Relaxed structures from a DFT study of a free-standing (001) film of 3 cation layers cut from rutile (P42/mnm) GeO2; bare

They can include metastable forms, forms that only their symmetry keeps from distorting, and reference structures, such as a clean host or a free molecule. Many lattices were held, and may come from another functional. Learned potentials proposed many of the starting structures, and made any amorphous part.

A film (3 Ge and 6 O atoms), relaxed in r2SCAN+rVV10:
9
Lattice="4.4042 0 0 0 4.4042 0 0 0 18.3" pbc="T T F"
O 1.338 1.34 7.009
O 3.307 3.31 7.146
Ge 0.117 0.119 7.551
Ge 2.229 2.232 8.365
O 3.724 1.17 8.756
O 1.167 3.725 8.757
O 1.705 1.706 10.059
Ge 0.502 0.506 10.314
O 3.985 3.987 11.291

A film (3 Ge and 6 O atoms), relaxed in r2SCAN+rVV10 with its symmetry held:
9
Lattice="4.4042 0 0 0 4.4042 0 0 0 17.2" pbc="T T F"
O 1.23 1.23 7.012
O 3.174 3.174 7.012
Ge 0 0 7.266
O 3.485 0.919 8.6
Ge 2.202 2.202 8.6
O 0.919 3.485 8.6
Ge 0 0 9.934
O 1.23 1.23 10.188
O 3.174 3.174 10.188
